Relaxed structures: Fm-3m NiO(100) on R-3m KYS2(10-14)

4 cells of NiO(100) on 2 of KYS2(10-14), with [010] along [1-210]; the film is strained by +4.0% and −2.9% in the plane and +0.1% along its normal. The learned potential PET-MAD placed the film on the substrate, for up to three pairs of terminations. DFT then relaxed up to 6 Å on each side of the interface, with the rest of the substrate held and the rest of the film rigid, and the same atoms of each slab alone.

The interface (14 K, 72 Ni, 72 O, 28 S and 14 Y atoms), relaxed in r2SCAN+rVV10:
200
Lattice="8.0531 0 0 0 8.6315 0 0 0 51.2" pbc="T T F"
K 0.005 5.948 6.763
K 4.032 5.948 6.763
S 2.016 8.435 6.758
S 6.042 8.435 6.758
Y 0 1.541 7.141
Y 4.026 1.541 7.141
S 2.015 3.459 7.109
S 6.041 3.459 7.109
S 0.001 1.663 9.785
S 4.027 1.663 9.785
Y 2.013 3.578 9.858
Y 6.039 3.578 9.858
K 2.015 7.832 9.858
K 6.042 7.832 9.858
S 0 5.428 10.037
S 4.026 5.428 10.037
S 2.013 3.556 12.634
S 6.04 3.556 12.634
K 0 1.118 12.813
K 4.027 1.118 12.813
Y 0 5.434 12.813
Y 4.027 5.434 12.813
S 2.013 7.311 12.992
S 6.04 7.311 12.992
S 0 5.435 15.572
S 4.027 5.435 15.572
K 2.013 2.996 15.751
K 6.04 2.996 15.751
Y 2.013 7.312 15.751
Y 6.04 7.312 15.751
S 0 0.558 15.93
S 4.027 0.558 15.93
S 2.013 7.313 18.509
S 6.04 7.313 18.509
Y 0 0.559 18.689
Y 4.027 0.559 18.689
K 0 4.875 18.689
K 4.027 4.875 18.689
S 2.013 2.437 18.868
S 6.04 2.437 18.868
S 0 0.581 21.483
S 4.027 0.581 21.483
Y 2.014 2.431 21.675
Y 6.04 2.431 21.675
K 2.013 6.803 21.703
K 6.04 6.803 21.703
S 0 4.345 21.824
S 4.027 4.345 21.824
S 2.014 2.525 24.442
S 6.041 2.525 24.442
Y 0.001 4.419 24.503
Y 4.028 4.419 24.503
K 4.025 0.107 24.791
K 8.052 0.107 24.791
S 2.015 6.209 24.866
S 6.042 6.209 24.866
Ni 2.019 6.31 27.427
Ni 6.045 6.31 27.427
O 0.008 2.019 27.634
Ni 2.022 2.021 27.58
O 4.035 2.019 27.634
Ni 6.049 2.022 27.58
O 2.022 8.511 27.603
O 6.049 8.511 27.603
O 2.019 4.145 27.651
O 6.046 4.145 27.651
Ni 0.014 4.153 27.73
Ni 4.041 4.153 27.73
O 0.007 6.315 27.654
O 4.033 6.315 27.654
Ni 0.016 8.447 27.734
Ni 4.042 8.447 27.734
O 2.011 2.018 29.685
Ni 4.025 2.018 29.69
O 6.038 2.018 29.685
Ni 8.052 2.018 29.69
Ni 2.011 4.192 29.695
O 4.021 4.179 29.729
Ni 6.038 4.192 29.695
O 8.048 4.178 29.729
Ni 0.002 6.331 29.68
O 2.015 6.342 29.675
Ni 4.029 6.331 29.68
O 6.041 6.342 29.675
Ni 2.014 8.483 29.68
O 4.024 8.505 29.725
Ni 6.04 8.483 29.68
O 8.05 8.505 29.725
Ni 2.006 2.028 31.764
O 4.02 2.03 31.775
Ni 6.033 2.028 31.764
O 8.046 2.03 31.775
O 2.006 4.186 31.775
Ni 4.02 4.189 31.783
O 6.033 4.187 31.775
Ni 8.046 4.189 31.783
Ni 2.007 6.348 31.757
O 4.02 6.345 31.774
Ni 6.033 6.348 31.756
O 8.047 6.345 31.774
O 2.007 8.505 31.771
Ni 4.021 8.501 31.78
O 6.034 8.505 31.771
Ni 8.047 8.501 31.78
O 2.001 2.035 33.843
Ni 4.015 2.035 33.843
O 6.028 2.035 33.843
Ni 8.041 2.035 33.843
Ni 2.001 4.193 33.843
O 4.015 4.193 33.843
Ni 6.028 4.193 33.843
O 8.041 4.193 33.843
O 2.001 6.351 33.843
Ni 4.015 6.351 33.843
O 6.028 6.351 33.843
Ni 8.041 6.351 33.843
Ni 2.001 8.509 33.843
O 4.015 8.509 33.843
Ni 6.028 8.509 33.843
O 8.041 8.509 33.843
Ni 1.998 2.039 35.919
O 4.011 2.039 35.919
Ni 6.024 2.039 35.919
O 8.038 2.039 35.919
O 1.998 4.197 35.919
Ni 4.011 4.197 35.919
O 6.024 4.197 35.919
Ni 8.038 4.197 35.919
Ni 1.998 6.355 35.919
O 4.011 6.355 35.919
Ni 6.024 6.355 35.919
O 8.038 6.355 35.919
O 1.998 8.513 35.919
Ni 4.011 8.513 35.919
O 6.024 8.513 35.919
Ni 8.038 8.513 35.919
O 1.994 2.043 37.995
Ni 4.008 2.043 37.995
O 6.021 2.043 37.995
Ni 8.034 2.043 37.995
Ni 1.994 4.201 37.995
O 4.008 4.201 37.995
Ni 6.021 4.201 37.995
O 8.034 4.201 37.995
O 1.994 6.359 37.995
Ni 4.008 6.359 37.995
O 6.021 6.359 37.995
Ni 8.034 6.359 37.995
Ni 1.994 8.516 37.995
O 4.008 8.516 37.995
Ni 6.021 8.516 37.995
O 8.034 8.516 37.995
Ni 1.994 2.042 40.102
O 4.007 2.042 40.084
Ni 6.021 2.042 40.101
O 8.034 2.042 40.085
O 1.994 4.199 40.085
Ni 4.008 4.199 40.102
O 6.021 4.2 40.084
Ni 8.034 4.2 40.101
Ni 1.994 6.357 40.101
O 4.007 6.357 40.085
Ni 6.021 6.357 40.102
O 8.034 6.357 40.084
O 1.994 8.515 40.084
Ni 4.008 8.515 40.101
O 6.02 8.515 40.085
Ni 8.034 8.515 40.102
O 1.993 2.041 42.183
Ni 4.006 2.041 42.202
O 6.019 2.04 42.181
Ni 8.033 2.041 42.202
Ni 1.993 4.199 42.202
O 4.006 4.199 42.183
Ni 6.02 4.199 42.202
O 8.033 4.198 42.181
O 1.993 6.356 42.181
Ni 4.006 6.357 42.202
O 6.02 6.356 42.183
Ni 8.033 6.356 42.202
Ni 1.993 8.514 42.202
O 4.006 8.514 42.181
Ni 6.02 8.514 42.202
O 8.033 8.514 42.183
Ni 1.994 2.039 44.296
O 4.007 2.039 44.309
Ni 6.021 2.039 44.294
O 8.034 2.039 44.31
O 1.994 4.197 44.31
Ni 4.008 4.197 44.296
O 6.021 4.197 44.309
Ni 8.034 4.197 44.294
Ni 1.994 6.355 44.294
O 4.008 6.355 44.31
Ni 6.021 6.355 44.296
O 8.034 6.355 44.309
O 1.994 8.513 44.309
Ni 4.008 8.513 44.294
O 6.021 8.512 44.31
Ni 8.034 8.513 44.296

The strained slab of Fm-3m NiO(100) alone (72 Ni and 72 O atoms), relaxed in r2SCAN+rVV10:
144
Lattice="8.0531 0 0 0 8.6315 0 0 0 30.24" pbc="T T F"
O 0.008 2.026 6.813
Ni 2.024 2.022 6.828
O 4.035 2.025 6.813
Ni 6.051 2.022 6.828
Ni 0.011 4.18 6.828
O 2.021 4.183 6.813
Ni 4.037 4.18 6.828
O 6.048 4.183 6.813
O 0.008 6.341 6.813
Ni 2.024 6.338 6.828
O 4.034 6.341 6.813
Ni 6.05 6.338 6.828
Ni 0.011 8.496 6.828
O 2.022 8.498 6.813
Ni 4.038 8.496 6.828
O 6.048 8.499 6.813
Ni 0.001 2.029 8.866
O 2.014 2.031 8.881
Ni 4.028 2.029 8.866
O 6.04 2.031 8.881
O 0 4.189 8.881
Ni 2.015 4.187 8.866
O 4.027 4.189 8.882
Ni 6.041 4.187 8.866
Ni 0.001 6.345 8.866
O 2.014 6.347 8.882
Ni 4.028 6.345 8.866
O 6.04 6.347 8.881
O 0.001 8.505 8.881
Ni 2.015 8.503 8.866
O 4.027 8.505 8.881
Ni 6.041 8.503 8.866
O 0.002 2.031 10.962
Ni 2.015 2.031 10.958
O 4.029 2.031 10.962
Ni 6.042 2.031 10.958
Ni 0.002 4.189 10.958
O 2.015 4.189 10.962
Ni 4.028 4.189 10.958
O 6.042 4.189 10.962
O 0.002 6.347 10.962
Ni 2.015 6.347 10.958
O 4.029 6.347 10.962
Ni 6.042 6.347 10.958
Ni 0.002 8.505 10.958
O 2.016 8.505 10.962
Ni 4.029 8.505 10.958
O 6.042 8.504 10.962
Ni 0.002 2.032 13.045
O 2.015 2.032 13.045
Ni 4.029 2.032 13.045
O 6.042 2.032 13.045
O 0.002 4.19 13.045
Ni 2.015 4.19 13.045
O 4.029 4.19 13.045
Ni 6.042 4.19 13.045
Ni 0.002 6.348 13.045
O 2.015 6.348 13.045
Ni 4.029 6.348 13.045
O 6.042 6.348 13.045
O 0.002 8.506 13.045
Ni 2.015 8.506 13.045
O 4.029 8.506 13.045
Ni 6.042 8.506 13.045
Ni 2.012 2.036 15.121
O 4.025 2.036 15.121
Ni 6.038 2.036 15.121
O 8.052 2.036 15.121
O 2.012 4.194 15.121
Ni 4.025 4.194 15.121
O 6.038 4.194 15.121
Ni 8.052 4.194 15.121
Ni 2.012 6.352 15.121
O 4.025 6.352 15.121
Ni 6.038 6.352 15.121
O 8.052 6.352 15.121
O 2.012 8.51 15.121
Ni 4.025 8.51 15.121
O 6.038 8.51 15.121
Ni 8.052 8.51 15.121
O 2.008 2.04 17.197
Ni 4.022 2.04 17.197
O 6.035 2.04 17.197
Ni 8.048 2.04 17.197
Ni 2.008 4.198 17.197
O 4.022 4.198 17.197
Ni 6.035 4.198 17.197
O 8.048 4.198 17.197
O 2.008 6.356 17.197
Ni 4.022 6.356 17.197
O 6.035 6.356 17.197
Ni 8.048 6.356 17.197
Ni 2.008 8.513 17.197
O 4.022 8.513 17.197
Ni 6.035 8.513 17.197
O 8.048 8.513 17.197
Ni 2.008 2.038 19.303
O 4.021 2.039 19.285
Ni 6.035 2.039 19.303
O 8.048 2.038 19.286
O 2.008 4.196 19.286
Ni 4.022 4.196 19.303
O 6.035 4.197 19.285
Ni 8.048 4.197 19.303
Ni 2.008 6.354 19.303
O 4.021 6.354 19.286
Ni 6.035 6.354 19.303
O 8.048 6.354 19.285
O 2.008 8.512 19.285
Ni 4.022 8.512 19.303
O 6.035 8.512 19.286
Ni 8.048 8.512 19.303
O 2.007 2.038 21.384
Ni 4.021 2.038 21.403
O 6.034 2.037 21.382
Ni 8.047 2.038 21.404
Ni 2.007 4.196 21.404
O 4.021 4.196 21.384
Ni 6.034 4.195 21.403
O 8.047 4.195 21.382
O 2.007 6.353 21.382
Ni 4.021 6.354 21.404
O 6.034 6.353 21.384
Ni 8.047 6.353 21.403
Ni 2.007 8.511 21.403
O 4.02 8.511 21.382
Ni 6.034 8.511 21.404
O 8.047 8.511 21.384
Ni 2.008 2.036 23.497
O 4.021 2.036 23.511
Ni 6.035 2.036 23.496
O 8.048 2.036 23.511
O 2.008 4.194 23.511
Ni 4.022 4.194 23.497
O 6.035 4.194 23.511
Ni 8.048 4.194 23.496
Ni 2.009 6.352 23.496
O 4.022 6.351 23.511
Ni 6.035 6.352 23.497
O 8.048 6.352 23.511
O 2.008 8.51 23.511
Ni 4.022 8.51 23.496
O 6.035 8.509 23.511
Ni 8.048 8.51 23.497
